Relaxed surfaces of Ba8Bi4O17 (Cm)

Miller indices refer to the conventional cell with roughly a = 20.2 Å, b = 9.0 Å, c = 6.4 Å, beta = 107.8°. A slab's termination, or an adsorbate's site, needn't be the most stable one. Unless it was free, the lattice is the bulk crystal's, which may come from another functional.

A (131) slab (40 Ba, 20 Bi and 85 O atoms), relaxed in r2SCAN with the first 53 atoms held:
145
Lattice="10.9554 0 0 1.6596 18.612 0 0 0 28.6479" pbc="T T F"
Bi 5.305 1.618 12.04
O 6.591 3.497 12.034
O 3.879 0.131 12.232
O 1.707 12.919 12.179
Ba 6.779 12.863 12.228
Bi 7.109 5.562 12.439
Ba 9.063 16.851 12.476
O 3.049 16.629 12.717
O 2.707 7.737 12.797
Bi 8.756 9.626 12.948
O 7.529 7.985 13
O 4.262 11.574 13.03
O 3.935 2.85 13.053
Ba 8.737 2.112 13.27
Ba 10.377 13.164 13.305
O 4.959 5.965 13.552
O 11.371 15.668 13.628
Ba 10.551 6.203 13.693
Bi 12.396 17.512 13.731
O 0.828 0.74 13.823
O 6.272 1.217 13.812
Ba 1.84 10.217 13.856
O 7.262 10.784 13.995
O 6.734 16.432 14.006
Ba 1.718 3.133 14.159
Ba 3.033 14.186 14.343
O 8 4.936 14.423
O 10.052 10.079 14.483
O 8.283 13.934 14.506
Bi 3.385 7.023 14.605
O 4.671 8.902 14.599
O 10.742 18.324 14.744
O 1.959 5.536 14.797
Ba 4.859 18.269 14.793
Ba 5.483 3.644 15.041
Bi 5.189 10.967 15.004
O 10.425 3.423 15.282
O 11.742 13.142 15.362
Bi 6.836 15.031 15.513
O 2.015 8.256 15.618
O 5.609 13.39 15.565
O 2.342 16.979 15.595
Ba 6.817 7.517 15.835
Ba 8.457 18.569 15.87
O 3.039 11.37 16.117
O 7.791 2.462 16.193
Bi 8.817 4.305 16.296
Ba 8.631 11.609 16.258
O 9.863 6.145 16.388
O 4.351 6.623 16.377
Ba 10.875 15.622 16.421
O 3.154 3.225 16.571
O 5.342 16.189 16.56
Ba 3.202 2.975 8.21
O 7.866 1.104 8.408
Ba 3.281 10.082 8.48
Bi 5.412 6.81 8.59
O 0.943 9.632 8.724
O 7.568 13.372 8.714
Ba 4.917 14.392 8.723
O 4.527 4.725 8.837
O 6.764 8.546 8.931
Ba 7.44 18.35 8.883
Ba 7.349 10.896 9.108
O 10.598 14.147 9.072
O 10.82 5.651 9.199
O 12.394 18.246 9.187
O 2.758 12.679 9.254
Ba 7.07 3.423 9.528
Bi 8.765 14.864 9.48
O 7.008 15.977 9.473
O 3.936 16.467 9.592
O 3.898 7.653 9.728
O 9.627 16.926 9.768
Bi 8.983 0.266 9.907
O 1.477 2.993 9.863
Ba 8.855 7.34 9.883
Ba 11.228 11.671 9.897
O 4.752 1.929 10
O 6.586 6.032 10.193
O 5.2 11.289 10.258
Ba 1.623 15.706 10.336
Bi 10.807 4.11 10.499
Ba 1.39 7.885 10.507
O 9.588 2.363 10.606
Ba 1.478 0.505 10.983
O 7.074 0.631 11.118
O 2.537 10.287 11.074
Bi 3.439 12.181 11.181
Ba 3.643 4.974 11.42
O 8.725 11.016 11.395
O 4.533 13.939 11.379
O 9.111 5.075 11.473
O 8.724 14.473 11.476
Ba 5.378 16.288 11.648
O 11.429 18.202 11.838
Ba 5.006 8.902 11.885
O 10.194 8.459 11.953
O 0.996 4.713 12.073
O 6.619 10.088 16.738
Ba 10.764 8.456 16.803
O 8.174 15.901 16.763
Ba 10.432 0.984 16.884
O 4.762 0.748 17.077
O 2.719 14.468 17.116
O 7.167 5.177 17.165
Bi 1.48 12.455 17.189
Ba 1.482 5.125 17.32
O 11.084 10.882 17.252
O 2.048 0.079 17.4
Bi 3.312 16.501 17.481
O 10.085 17.993 17.648
Ba 3.566 8.918 17.883
Bi 3.236 1.785 17.983
O 10.947 13.609 18.22
O 9.575 3.581 18.289
Ba 4.98 13.103 18.383
O 12.419 16.84 18.396
O 1.295 2.612 18.553
O 6.156 7.854 18.625
O 8.844 8.88 18.679
Bi 6.965 9.766 18.774
Ba 5.111 5.341 18.851
Ba 6.605 16.947 18.909
O 8.144 11.53 19.003
O 2.319 12.142 19.04
Ba 7.071 2.298 19.172
O 2.884 6.526 19.185
Ba 8.574 6.173 19.323
O 0.823 8.442 19.303
O 5.226 10.602 19.348
O 6.79 14.539 19.262
O 4.104 15.931 19.256
O 4.355 2.653 19.389
Bi 10.49 17.799 19.607
Ba 10.633 10.648 19.67
O 9.743 1.029 19.772
Ba 8.853 13.9 19.842
Bi 10.76 3.112 19.922
O 11.16 5.388 19.864
Ba 1.808 14.706 19.909
O 7.063 4.529 20.173
O 8.626 18.32 20.153
Bi 1.46 6.931 20.549
O 10.605 15.972 20.473
